Relaxed point defects in Sr2Al6O11 (Pnnm)

Each is one defect in a periodic cell, named by the atoms that it adds and removes. Nearby atoms may have rearranged, and its site needn't be the most stable one. Unless it was free, the lattice is the bulk crystal's, which may come from another functional.

One O vacancy (Al48O87Sr16, charge +2), loosely relaxed in r2SCAN:
151
Lattice="-4.8827 0 8.404 4.8827 0 8.404 0 21.9361 0" pbc="T T T"
O -0.714 1.099 1.403
Al 0.523 6.263 1.688
Al -0.622 15.643 1.789
O -0.209 4.756 2.235
O 0.021 17.169 2.389
O 0.035 14.294 2.631
O 0.007 7.597 2.652
Al 0.027 9.343 2.689
Al -0.07 12.557 2.687
Al -0.087 0.01 2.844
O -1.487 20.846 2.897
Sr 2.223 14.319 4.126
O 0.938 21.071 4.13
Al -2.391 0.051 4.239
O -0.744 1.044 4.176
Sr 0.514 3.237 4.225
O -0.864 9.753 4.192
Al 2.423 10.967 4.194
O 0.815 12.174 4.195
O 2.178 17.703 4.205
O -2.157 4.358 4.259
Sr -2.287 7.659 4.255
Sr -0.58 18.847 4.314
O 1.681 1.077 5.439
Al 0.09 0.067 5.616
O -3.2 9.906 5.558
O 1.694 9.917 5.568
O -1.738 12.047 5.558
O 3.156 12.046 5.568
O -1.479 20.97 5.555
O -0.012 7.634 5.739
Al 0.029 9.373 5.702
Al -0.062 12.592 5.7
O 0.022 14.333 5.733
Al -1.827 4.765 5.946
Al 3.046 4.756 5.946
Al -2.978 17.252 5.944
Al 1.904 17.276 5.896
O -0.067 4.803 6.096
O 0.164 17.195 6.141
O 2.612 15.728 6.301
O -2.561 6.275 6.427
O -2.288 15.723 6.417
O 2.357 6.287 6.452
Al 0.612 6.323 6.668
Al -0.553 15.665 6.673
Al -2.303 1.765 6.839
O -2.298 18.609 6.795
Al 2.507 1.674 6.867
O 2.463 3.405 6.887
Al -2.372 20.333 6.926
O -0.664 1.108 7.025
O -2.247 3.485 7.047
Al -2.467 10.961 6.995
Al 2.419 10.964 6.997
O 2.405 18.55 6.999
Al 2.523 20.282 7.025
O 0.877 20.942 7.021
O -0.888 9.934 7.066
O 3.983 9.873 7.07
O -4.049 11.977 7.071
O 0.846 12.032 7.07
O -3.997 20.99 7.149
O -3.32 1.432 8.244
Sr 0.29 3.516 8.301
Sr -0.013 18.469 8.338
Al 0.089 0.016 8.403
Al -4.805 0.186 8.373
O 1.633 1.244 8.385
Sr -4.726 3.548 8.408
O -4.697 6.431 8.369
O 0.298 6.381 8.399
Sr -1.817 7.957 8.441
O -3.291 9.956 8.4
O 1.568 9.995 8.406
Al 4.856 10.93 8.396
Al -0.029 11.002 8.398
O 3.259 11.944 8.395
O -1.646 11.977 8.388
Sr -3.117 13.974 8.375
Sr 1.846 13.986 8.371
O -0.249 15.551 8.409
O 4.525 15.59 8.441
O -1.464 20.692 8.431
Sr 2.949 7.95 8.465
Sr 4.672 18.35 8.479
O 3.477 20.705 8.509
O 3.98 9.901 9.736
O -0.886 9.962 9.72
O -4.051 11.992 9.721
O 0.842 12.067 9.733
O -0.765 0.979 9.787
Al -2.46 1.411 9.765
Al -2.469 10.973 9.795
Al 2.406 10.973 9.801
O 0.834 20.897 9.784
Al 2.48 1.671 9.901
O 2.384 3.394 9.942
O 2.45 18.551 9.929
O -2.925 18.792 9.901
Al 2.468 20.279 9.943
Al -2.347 20.403 9.953
Al 0.445 6.211 10.15
Al -0.628 15.727 10.128
O -3.551 21.763 10.051
O -2.64 6.016 10.26
O -2.363 15.888 10.36
O -2.753 2.961 10.487
O -0.261 4.607 10.542
O 2.164 6.216 10.544
O 2.517 15.67 10.452
O 0.1 17.274 10.615
Al -1.983 4.533 10.913
Al 2.948 4.705 10.941
O -0.235 7.595 10.943
Al 1.851 17.229 10.899
Al -3.114 17.365 10.925
Al -0.015 9.335 11.08
Al -0.09 12.624 11.093
O -0.135 14.376 11.109
O -3.188 9.892 11.228
O 1.661 9.877 11.228
O -1.75 12.043 11.229
O 3.139 12.024 11.229
Al 0.08 21.904 11.228
O 1.625 1.041 11.276
O -1.441 20.776 11.381
Sr 0.5 3.082 12.545
O -0.819 0.916 12.603
Sr -2.298 7.579 12.563
O -0.876 9.745 12.595
Al 2.405 10.969 12.595
O 0.809 12.207 12.593
O 2.095 17.541 12.616
O -2.173 4.55 12.651
Sr 2.244 14.305 12.654
Sr -0.379 18.806 12.674
O 0.941 20.972 12.674
Al -2.261 21.722 12.802
O 1.638 1.167 13.906
O 0.027 7.59 14.038
Al 0.117 0.022 14.054
Al 0.014 9.336 14.094
Al -0.058 12.585 14.118
O -1.414 20.784 14.064
O 0.112 14.319 14.258
O -0.084 4.726 14.559
O 0.167 17.227 14.642
Al 0.575 6.3 15.055
Al -0.563 15.674 15.086
O -0.725 1.084 15.404

One O vacancy (Al48O87Sr16), loosely relaxed in r2SCAN:
151
Lattice="-4.8827 0 8.404 4.8827 0 8.404 0 21.9361 0" pbc="T T T"
O -0.733 1.066 1.368
O 0.737 20.87 1.37
Al 0.573 6.283 1.733
Al -0.543 15.643 1.7
O -0.127 4.738 2.209
O 0.142 17.183 2.214
Al 0.051 12.488 2.525
O 0.123 14.265 2.517
O -0.007 7.597 2.709
Al 0.031 9.341 2.715
Al 0.003 0.001 2.799
O 1.577 1.056 2.873
O -1.573 20.885 2.869
Al -2.438 -0.001 4.201
O -0.832 0.986 4.202
Sr 0.574 3.041 4.208
O -2.144 4.475 4.208
Sr -2.259 7.577 4.214
O -0.86 9.746 4.221
Al -2.436 10.976 4.211
Al 2.423 10.975 4.223
O 0.85 12.166 4.175
Sr 2.218 14.339 4.151
O 2.151 17.487 4.192
Sr -0.567 18.893 4.186
O 0.837 20.951 4.2
O 1.578 1.052 5.532
O -1.572 20.879 5.53
O -3.193 9.929 5.602
O 1.691 9.903 5.592
O -1.721 12.047 5.59
O 3.171 12.035 5.593
Al 0.002 21.934 5.604
Al 0.022 9.35 5.731
Al -0.044 12.598 5.663
O -0.014 14.346 5.65
O -0.045 7.611 5.767
Al -1.87 4.696 5.936
Al 3.012 4.7 5.934
Al -3.017 17.24 5.913
Al 1.864 17.241 5.912
O -0.132 4.735 6.205
O 0.124 17.199 6.178
O -2.573 6.234 6.429
O 2.304 6.24 6.416
O -2.318 15.704 6.414
O 2.558 15.693 6.381
Al 0.566 6.276 6.69
Al -0.574 15.654 6.653
Al -2.399 1.625 6.9
Al 2.483 1.628 6.9
O -2.466 3.365 6.877
O 2.42 3.368 6.878
O -2.429 18.563 6.873
O 2.449 18.559 6.882
Al -2.482 20.303 6.894
Al 2.405 20.3 6.896
O -0.731 1.066 7.033
Al -2.46 10.997 7.024
Al 2.422 10.972 7.012
O 0.739 20.868 7.032
O -0.891 9.936 7.094
O 4.004 9.915 7.086
O -4.041 12.048 7.129
O 0.843 12.044 7.067
O -3.285 1.218 8.406
O 1.597 1.219 8.406
Sr -4.692 3.386 8.41
Sr 0.19 3.388 8.411
O -4.59 6.532 8.414
O 0.298 6.508 8.417
Sr -1.871 7.936 8.414
Sr 2.986 7.929 8.402
O -3.302 10.018 8.45
O 1.586 9.993 8.411
Al -0.015 10.987 8.415
Al 4.853 10.955 8.427
O 3.263 11.948 8.423
O -1.642 11.974 8.44
Sr 1.888 14.005 8.412
Sr -3.021 14.051 8.406
O -0.288 15.407 8.379
O 4.582 15.494 8.366
Sr -0.187 18.543 8.385
Sr 4.692 18.524 8.393
O -1.591 20.715 8.397
O 3.292 20.711 8.399
Al -4.882 21.931 8.403
Al 0.004 21.933 8.403
O -0.876 9.922 9.747
O 3.989 9.883 9.744
O 0.855 12.028 9.744
O -0.731 1.064 9.773
Al -2.449 10.964 9.837
Al 2.424 10.969 9.828
O 0.741 20.863 9.773
Al -2.398 1.628 9.91
Al 2.484 1.629 9.91
O -2.456 3.368 9.934
O 2.424 3.37 9.937
O -2.415 18.572 9.922
O 2.495 18.56 9.933
Al -2.478 20.31 9.902
Al 2.41 20.3 9.905
Al 0.571 6.276 10.142
Al -0.555 15.658 10.109
O -2.568 6.234 10.393
O 2.312 6.239 10.404
O -2.29 15.719 10.375
O 2.606 15.68 10.409
O -0.126 4.733 10.622
O 0.16 17.196 10.577
Al -1.867 4.696 10.884
Al 3.017 4.698 10.885
Al -3.003 17.247 10.873
Al 1.895 17.227 10.872
O -0.031 7.603 11.085
Al 0.028 9.343 11.115
Al -0.043 12.604 11.116
O 0.03 14.34 11.071
Al 0.004 -0.001 11.202
O 3.196 12.023 11.237
O 1.576 1.056 11.277
O -3.176 9.889 11.253
O 1.693 9.904 11.255
O -1.713 12.037 11.251
O -1.572 20.884 11.271
O -0.832 0.984 12.606
Sr 0.575 3.04 12.614
O -2.146 4.474 12.611
Sr -2.263 7.58 12.607
O -0.861 9.752 12.618
O 0.841 12.187 12.623
Sr 2.288 14.318 12.603
O 2.158 17.472 12.596
Sr -0.557 18.892 12.582
O 0.838 20.951 12.604
Al -2.438 21.934 12.605
O 1.578 1.052 13.936
O -1.572 20.875 13.932
Al 0.002 21.932 14.007
O -0.015 7.607 14.134
Al 0.028 9.347 14.12
Al -0.046 12.604 14.13
O 0.034 14.34 14.128
O -0.133 4.742 14.615
O 0.12 17.213 14.557
Al -0.584 15.674 15.044
Al 0.57 6.284 15.094
O -0.733 1.064 15.437
O 0.738 20.87 15.436

One O vacancy (Al48O87Sr16, charge +1, atomic moments summing to 0.4 μB), loosely relaxed in r2SCAN:
151
Lattice="-4.8827 0 8.404 4.8827 0 8.404 0 21.9361 0" pbc="T T T"
O -0.726 1.068 1.367
O 0.737 20.865 1.368
Al 0.578 6.293 1.719
Al -0.522 15.637 1.679
O -0.118 4.749 2.19
O 0.159 17.162 2.215
O 0.207 14.222 2.404
O 0.012 7.605 2.718
Al 0.019 9.338 2.728
Al -0.038 12.525 2.665
Al 0.006 0.002 2.798
O 1.581 1.052 2.873
O -1.57 20.892 2.869
Al -2.436 0.001 4.2
O -0.828 0.988 4.202
Sr 0.596 3.032 4.21
O -2.142 4.523 4.204
Sr -2.255 7.52 4.216
O -0.878 9.759 4.223
Al 2.42 10.977 4.225
O 0.834 12.188 4.195
Sr 2.246 14.392 4.157
O 2.171 17.433 4.195
Sr -0.58 18.905 4.177
O 0.838 20.948 4.198
O 1.581 1.046 5.53
O -1.569 20.88 5.528
O -3.219 9.944 5.63
O 1.666 9.919 5.581
O 3.166 12.024 5.595
O -1.74 12.06 5.612
O -0.044 14.365 5.606
Al 0.005 21.932 5.602
Al 0.001 9.352 5.733
Al -0.064 12.624 5.689
O -0.067 7.618 5.78
Al -1.869 4.694 5.939
Al 3.007 4.704 5.939
Al -3.021 17.249 5.921
Al 1.863 17.242 5.919
O -0.134 4.741 6.219
O 0.124 17.202 6.189
O -2.577 6.229 6.444
O 2.3 6.249 6.429
O -2.328 15.712 6.445
O 2.549 15.687 6.398
Al -0.576 15.66 6.649
Al 0.56 6.28 6.696
Al -2.396 1.619 6.898
Al 2.485 1.622 6.897
O -2.471 3.358 6.863
O 2.402 3.363 6.855
O -2.432 18.572 6.871
O 2.451 18.559 6.883
Al -2.481 20.313 6.893
Al 2.406 20.302 6.894
O -0.726 1.067 7.033
Al -2.467 11.016 7.039
Al 2.398 10.971 6.999
O 0.74 20.866 7.032
O 3.973 9.873 7.058
O -0.902 9.954 7.1
O 0.838 12.063 7.078
O -4.065 12.051 7.166
Al 4.8 10.874 8.339
O -3.279 1.212 8.405
O 1.604 1.215 8.405
Sr -4.693 3.357 8.412
Sr 0.188 3.36 8.408
O 0.304 6.549 8.421
O -4.592 6.594 8.408
Sr -1.885 7.891 8.366
Sr 2.941 7.887 8.41
O 1.595 10.003 8.407
Al -0.003 10.989 8.411
O 3.282 11.941 8.427
Sr 1.916 14.028 8.418
Sr -2.983 14.118 8.399
O -0.291 15.344 8.367
O 4.589 15.482 8.352
Sr 4.707 18.55 8.39
Sr -0.179 18.577 8.379
O -1.591 20.722 8.397
O 3.293 20.712 8.399
Al -4.88 21.931 8.402
Al 0.009 21.932 8.402
O -3.322 10.063 8.5
O -1.651 11.965 8.475
O -0.839 9.87 9.736
O 0.85 12.023 9.75
O -0.724 1.064 9.771
O 4.016 9.944 9.758
Al -2.341 10.885 9.846
Al 2.414 10.975 9.832
O 0.745 20.855 9.772
Al -2.393 1.621 9.91
Al 2.49 1.624 9.91
O -2.462 3.362 9.944
O 2.434 3.366 9.939
O -2.396 18.579 9.941
Al -2.475 20.317 9.904
Al 2.416 20.3 9.907
O 2.532 18.559 9.957
Al 0.577 6.265 10.14
Al -0.542 15.653 10.093
O -2.558 6.243 10.359
O 2.323 6.239 10.382
O -2.275 15.722 10.354
O 2.634 15.65 10.42
O 0.192 17.181 10.54
O -0.125 4.725 10.605
Al -1.865 4.699 10.87
Al 3.029 4.699 10.875
Al -2.989 17.246 10.87
Al 1.92 17.214 10.865
O 0.001 7.578 11.119
Al 0.05 9.31 11.123
Al -0.05 12.605 11.121
O 0.014 14.339 11.089
Al 0.008 0 11.202
O -3.216 9.97 11.227
O -1.732 12.031 11.228
O 1.579 1.056 11.276
O 1.699 9.909 11.259
O 3.157 12.051 11.259
O -1.568 20.889 11.27
O -0.829 0.986 12.606
Sr 0.593 3.032 12.616
O -2.152 4.541 12.606
Sr -2.247 7.513 12.602
O -0.88 9.741 12.598
Al 2.418 10.977 12.64
O 0.82 12.181 12.634
Sr 2.195 14.389 12.646
O 2.167 17.414 12.598
Sr -0.565 18.902 12.568
O 0.841 20.949 12.602
Al -2.436 21.931 12.605
O 1.58 1.047 13.935
O -1.568 20.873 13.93
Al 0.004 21.931 14.007
O -0.003 7.588 14.101
Al 0.014 9.321 14.091
Al -0.056 12.606 14.146
O 0.016 14.34 14.123
O 0.116 17.215 14.549
O -0.143 4.74 14.636
Al -0.589 15.684 15.041
Al 0.563 6.28 15.097
O -0.73 1.066 15.436
O 0.736 20.869 15.436

One O vacancy (Al48O87Sr16, charge +2), relaxed in HSE06:
151
Lattice="-4.8827 0 8.404 4.8827 0 8.404 0 21.9361 0" pbc="T T T"
O -0.72 1.097 1.401
Al 0.524 6.265 1.691
Al -0.621 15.639 1.785
O -0.215 4.755 2.223
O 0.023 17.166 2.382
O 0.002 7.6 2.647
O 0.032 14.293 2.634
Al 0.027 9.344 2.687
Al -0.071 12.556 2.687
Al -0.082 0.014 2.845
O -1.48 20.847 2.894
Sr 2.214 14.318 4.13
O 0.936 21.074 4.134
Al -2.39 0.051 4.24
O -0.741 1.051 4.174
Sr 0.515 3.247 4.214
Sr -2.284 7.66 4.248
O -0.864 9.747 4.19
Al 2.422 10.967 4.195
O 0.814 12.176 4.196
O 2.169 17.713 4.206
O -2.152 4.357 4.253
Sr -0.578 18.84 4.312
O 1.682 1.08 5.44
Al 0.091 0.068 5.617
O -3.201 9.906 5.555
O 1.692 9.917 5.566
O -1.736 12.044 5.558
O 3.157 12.047 5.566
O -1.479 20.97 5.554
O -0.009 7.633 5.736
Al 0.03 9.371 5.7
Al -0.063 12.589 5.702
O 0.028 14.329 5.745
Al -1.829 4.764 5.941
Al 3.045 4.75 5.949
Al -2.976 17.256 5.943
Al 1.905 17.281 5.897
O -0.07 4.8 6.093
O 0.166 17.198 6.148
O 2.616 15.734 6.292
O -2.564 6.274 6.413
O 2.352 6.28 6.445
O -2.282 15.726 6.406
Al 0.609 6.321 6.665
Al -0.55 15.666 6.675
Al -2.301 1.764 6.837
O -2.3 18.613 6.797
Al 2.504 1.674 6.869
O 2.464 3.404 6.897
Al -2.373 20.334 6.928
O -0.666 1.104 7.026
O -2.251 3.483 7.036
Al -2.467 10.96 6.995
Al 2.419 10.964 6.995
O 2.411 18.555 6.997
Al 2.52 20.284 7.028
O 0.876 20.943 7.025
O -0.89 9.925 7.066
O 3.984 9.877 7.07
O -4.048 11.981 7.07
O 0.844 12.027 7.071
O -3.996 20.995 7.155
O -3.316 1.431 8.244
Sr 0.293 3.524 8.307
Sr -0.019 18.467 8.337
Al 0.087 0.016 8.406
Al -4.807 0.195 8.372
O 1.63 1.249 8.386
Sr -4.712 3.548 8.407
O -4.685 6.426 8.369
O 0.292 6.381 8.394
Sr -1.82 7.958 8.436
O -3.291 9.958 8.4
O 1.571 9.992 8.405
Al 4.856 10.934 8.396
Al -0.031 10.996 8.398
O 3.254 11.943 8.395
O -1.647 11.973 8.388
Sr -3.118 13.971 8.37
Sr 1.831 13.982 8.373
O -0.252 15.555 8.411
O 4.53 15.578 8.438
O -1.466 20.689 8.433
Sr 2.969 7.953 8.451
Sr 4.664 18.327 8.48
O 3.478 20.699 8.509
O 3.98 9.901 9.733
O -0.889 9.954 9.718
O -4.051 11.997 9.719
O 0.84 12.061 9.731
O -0.77 0.978 9.788
Al -2.462 1.413 9.768
Al -2.47 10.972 9.796
Al 2.405 10.971 9.801
O 0.835 20.899 9.786
Al 2.477 1.669 9.902
O 2.375 3.391 9.949
O 2.456 18.556 9.935
O -2.924 18.793 9.902
Al 2.469 20.281 9.943
Al -2.342 20.401 9.96
Al 0.443 6.217 10.145
Al -0.626 15.724 10.131
O -3.544 21.763 10.058
O -2.643 6.018 10.281
O -2.358 15.89 10.375
O -2.754 2.965 10.483
O -0.264 4.615 10.545
O 2.159 6.216 10.54
O 2.521 15.671 10.459
O 0.106 17.272 10.613
Al -1.983 4.531 10.918
Al 2.945 4.707 10.937
O -0.233 7.598 10.947
Al 1.856 17.232 10.899
Al -3.114 17.368 10.925
Al -0.014 9.337 11.08
Al -0.091 12.621 11.092
O -0.132 14.371 11.103
O -3.191 9.894 11.23
O 1.66 9.877 11.229
O -1.749 12.041 11.23
O 3.14 12.022 11.229
Al 0.08 21.902 11.23
O 1.623 1.041 11.279
O -1.436 20.777 11.386
Sr 0.512 3.079 12.546
O -0.816 0.914 12.61
Sr -2.292 7.582 12.564
O -0.876 9.74 12.595
Al 2.405 10.969 12.595
O 0.807 12.212 12.592
O 2.093 17.551 12.615
O -2.169 4.524 12.657
Sr 2.235 14.304 12.653
Sr -0.391 18.806 12.669
O 0.941 20.973 12.679
Al -2.263 21.725 12.799
O 1.641 1.162 13.907
O 0.021 7.595 14.047
Al 0.119 0.024 14.056
Al 0.014 9.339 14.095
Al -0.059 12.587 14.117
O -1.419 20.793 14.066
O 0.11 14.32 14.254
O -0.086 4.725 14.565
O 0.17 17.229 14.64
Al 0.573 6.301 15.053
Al -0.561 15.675 15.085
O -0.727 1.087 15.405

One O vacancy (Al48O87Sr16, charge +1, atomic moments summing to 0.4 μB), relaxed in HSE06:
151
Lattice="-4.8827 0 8.404 4.8827 0 8.404 0 21.9361 0" pbc="T T T"
Al -0.005 10.977 0.009
O -0.706 1.084 1.388
O 0.786 20.971 1.393
Al 0.543 6.303 1.735
Al -0.577 15.679 1.751
O -0.177 4.778 2.237
O 0.112 17.224 2.266
O -0.064 7.631 2.657
Al 0.034 9.367 2.71
Al -0.052 12.602 2.704
O 0.002 14.342 2.689
Al -0.094 21.873 2.771
O -1.591 20.856 2.883
O -0.777 1.022 4.14
O 0.888 21.057 4.119
Al -2.428 0.045 4.21
Sr 0.553 3.182 4.198
Sr -2.25 7.63 4.243
O -0.848 9.766 4.218
Al 2.44 10.978 4.212
O 0.837 12.197 4.208
Sr 2.239 14.338 4.196
O 2.165 17.59 4.203
O -2.143 4.392 4.251
Sr -0.564 18.871 4.269
O 1.634 1.107 5.449
O -1.527 20.95 5.517
Al 0.038 0.072 5.58
O -3.178 9.916 5.581
O 1.709 9.919 5.581
O -1.712 12.05 5.581
O 3.176 12.051 5.581
O 0.018 7.622 5.723
Al 0.046 9.362 5.72
Al -0.042 12.597 5.717
O 0.062 14.333 5.776
Al -2.985 17.265 5.914
Al 1.896 17.266 5.917
Al -1.85 4.711 5.966
Al 3.045 4.738 5.982
O -0.096 4.764 6.166
O 0.157 17.207 6.178
O -2.55 6.252 6.427
O -2.285 15.726 6.378
O 2.608 15.728 6.369
O 2.339 6.266 6.48
Al 0.591 6.306 6.69
Al -0.556 15.673 6.677
O -2.333 18.608 6.803
Al -2.363 1.678 6.927
Al 2.51 1.653 6.874
O 2.454 3.386 6.901
O 2.458 18.577 6.912
Al -2.428 20.339 6.883
Al 2.438 20.307 6.934
O -0.692 1.108 7.01
O -2.369 3.416 7.017
Al -2.444 10.974 7.013
Al 2.441 10.973 7.012
O -4.091 20.908 7.041
O 0.79 20.932 6.99
O -0.872 9.915 7.088
O 4.011 9.908 7.089
O -4.022 12.02 7.084
O 0.862 12.02 7.083
Al -4.85 0.028 8.395
Al 0.034 0.028 8.383
O 1.63 1.238 8.385
O -3.265 1.253 8.422
Sr 0.27 3.451 8.366
O -4.601 6.51 8.411
O 0.279 6.47 8.413
O -3.277 9.994 8.419
O 1.603 9.994 8.42
Al -0.005 10.982 8.414
O -1.613 11.972 8.407
O 3.27 11.968 8.408
Sr -3.041 14.006 8.381
Sr 1.841 14.005 8.382
O -0.299 15.499 8.414
O 4.601 15.522 8.422
Sr -0.183 18.501 8.396
Sr 4.682 18.488 8.432
O -1.554 20.741 8.395
O 3.331 20.723 8.427
Sr -4.676 3.445 8.453
Sr -1.854 7.959 8.463
Sr 3.013 7.958 8.469
O -0.871 9.946 9.744
O 4.01 9.941 9.748
O -4.021 12.043 9.74
O 0.863 12.045 9.741
O -0.714 1.101 9.764
Al -2.448 10.99 9.815
Al 2.433 10.986 9.815
O 0.753 20.903 9.764
Al 2.495 1.656 9.903
O 2.416 3.387 9.946
O -2.478 18.595 9.883
O 2.433 18.569 9.898
Al -2.454 20.327 9.89
Al 2.398 20.299 9.901
Al -2.398 1.576 9.955
Al 0.512 6.267 10.148
Al -0.591 15.68 10.145
O -2.664 3.261 10.248
O -2.611 6.206 10.409
O -2.327 15.74 10.425
O 2.564 15.713 10.41
O 2.235 6.232 10.491
O -0.2 4.7 10.583
O 0.116 17.225 10.629
Al -1.92 4.687 10.94
Al 2.978 4.707 10.929
Al -3.022 17.283 10.897
Al 1.862 17.251 10.875
O -0.12 7.615 11.034
Al 0.023 9.352 11.109
Al -0.052 12.607 11.107
O -0.007 14.349 11.091
Al 0.034 0.023 11.192
O -3.179 9.911 11.246
O 1.695 9.9 11.248
O -1.716 12.048 11.248
O 3.165 12.043 11.247
O 1.599 1.073 11.275
O -1.562 20.914 11.269
O -0.831 0.989 12.595
Sr 0.545 3.08 12.59
Sr -2.255 7.599 12.634
O -0.85 9.756 12.62
Al 2.433 10.98 12.616
O 0.837 12.203 12.612
Sr 2.242 14.341 12.601
O 2.132 17.541 12.592
Sr -0.489 18.867 12.623
O 0.856 20.994 12.619
O -2.14 4.537 12.672
Al -2.348 21.856 12.684
O 1.612 1.121 13.945
Al 0.055 0.023 14.026
O -1.523 20.86 13.966
O 0.019 7.609 14.111
Al 0.041 9.352 14.122
Al -0.04 12.604 14.123
O 0.07 14.341 14.189
O -0.093 4.739 14.627
O 0.163 17.235 14.613
Al 0.592 6.3 15.094
Al -0.548 15.686 15.088
O -0.715 1.071 15.43

One O vacancy (Al48O87Sr16), relaxed in HSE06:
151
Lattice="-4.8827 0 8.404 4.8827 0 8.404 0 21.9361 0" pbc="T T T"
Al 0 10.977 0.009
O -0.724 1.087 1.364
O 0.738 20.87 1.361
Al 0.552 6.299 1.736
Al -0.574 15.674 1.738
O -0.169 4.774 2.227
O 0.128 17.214 2.227
O -0.044 7.624 2.677
Al 0.038 9.359 2.712
Al -0.044 12.607 2.706
O 0.006 14.347 2.693
Al 0.016 0.009 2.777
O -1.559 20.906 2.871
Al -2.416 0.044 4.2
O -0.785 1.026 4.171
Sr 0.601 3.106 4.179
O -2.157 4.434 4.244
Sr -2.241 7.595 4.243
O -0.846 9.762 4.218
Al -2.443 10.979 4.212
Al 2.445 10.978 4.211
O 0.847 12.203 4.208
Sr 2.245 14.365 4.197
O 2.167 17.529 4.194
Sr -0.58 18.92 4.216
O 0.865 21.002 4.169
O 1.607 1.097 5.482
O -1.545 20.932 5.521
Al 0.027 0.049 5.593
O -3.177 9.919 5.581
O 1.708 9.921 5.581
O -1.704 12.049 5.58
O 3.182 12.047 5.581
O 0.01 7.614 5.727
Al 0.048 9.353 5.719
Al -0.037 12.605 5.714
O 0.049 14.342 5.752
Al -2.992 17.264 5.922
Al 1.887 17.271 5.916
Al -1.854 4.694 5.965
Al 3.038 4.722 5.98
O -0.108 4.756 6.193
O 0.152 17.213 6.189
O -2.551 6.24 6.44
O -2.289 15.724 6.396
O 2.596 15.73 6.387
O 2.334 6.26 6.468
Al 0.586 6.294 6.696
Al -0.554 15.676 6.679
O -2.358 18.602 6.822
Al 2.496 1.646 6.887
O 2.429 3.381 6.893
O 2.471 18.591 6.879
Al -2.452 20.336 6.883
Al 2.42 20.329 6.9
O -0.714 1.089 7.028
Al -2.388 1.649 6.958
O -2.392 3.395 6.993
Al -2.439 10.976 7.011
Al 2.444 10.975 7.01
O 0.76 20.91 7.015
O -0.866 9.92 7.086
O 4.016 9.911 7.086
O -4.017 12.027 7.082
O 0.867 12.029 7.082
Al -4.857 0.022 8.395
Al 0.001 0.024 8.405
O -3.284 1.218 8.446
O 1.607 1.239 8.395
Sr 0.177 3.373 8.393
O 0.292 6.527 8.415
O -4.59 6.552 8.417
O -3.272 10 8.417
O 1.607 9.999 8.417
Al 0 10.984 8.413
O -1.608 11.97 8.409
O 3.276 11.963 8.408
Sr -3.021 14.015 8.389
Sr 1.868 14.015 8.389
O 4.585 15.446 8.416
O -0.289 15.451 8.408
Sr -0.183 18.561 8.394
Sr 4.702 18.563 8.428
O -1.574 20.727 8.396
O 3.309 20.733 8.402
Sr -4.652 3.388 8.467
Sr -1.863 7.945 8.453
Sr 3.002 7.943 8.455
O -0.865 9.943 9.746
O 4.016 9.935 9.748
O -4.016 12.044 9.741
O 0.869 12.046 9.741
O -0.758 1.072 9.783
Al -2.442 10.989 9.816
Al 2.439 10.984 9.816
O 0.756 20.894 9.765
Al 2.488 1.651 9.903
O -2.453 18.584 9.885
O 2.473 18.591 9.933
Al -2.469 20.327 9.9
Al 2.418 20.33 9.905
O 2.405 3.384 9.955
Al -2.499 1.511 10.106
Al 0.531 6.273 10.141
Al -0.574 15.679 10.133
O -2.612 3.283 10.161
O -2.598 6.215 10.407
O -2.313 15.727 10.403
O 2.568 15.722 10.401
O 2.258 6.24 10.468
O -0.182 4.717 10.579
O 0.13 17.226 10.603
Al -1.908 4.678 10.917
Al 2.986 4.704 10.92
Al -3.011 17.273 10.878
Al 1.869 17.265 10.874
O -0.093 7.612 11.052
Al 0.029 9.348 11.111
Al -0.042 12.613 11.108
O 0.008 14.354 11.092
Al 0.021 0.016 11.19
O -3.178 9.918 11.245
O 1.698 9.908 11.246
O -1.706 12.049 11.247
O 3.175 12.042 11.246
O 1.592 1.075 11.276
O -1.538 20.851 11.278
O -0.815 0.992 12.596
Sr 0.56 3.057 12.594
Sr -2.242 7.566 12.628
O -0.848 9.753 12.62
O 0.847 12.208 12.611
Sr 2.247 14.366 12.603
O 2.134 17.507 12.598
Sr -0.53 18.91 12.629
O 0.863 20.986 12.611
Al -2.404 21.93 12.59
O -2.123 4.542 12.659
O -1.555 20.896 13.933
Al 0.028 0.022 14.01
O 1.606 1.102 13.955
O 0.022 7.604 14.115
Al 0.044 9.345 14.121
Al -0.035 12.609 14.119
O 0.052 14.347 14.164
O -0.104 4.74 14.649
O 0.159 17.224 14.63
Al 0.59 6.293 15.105
Al -0.556 15.681 15.092
O -0.724 1.076 15.429
O 0.762 20.887 15.429
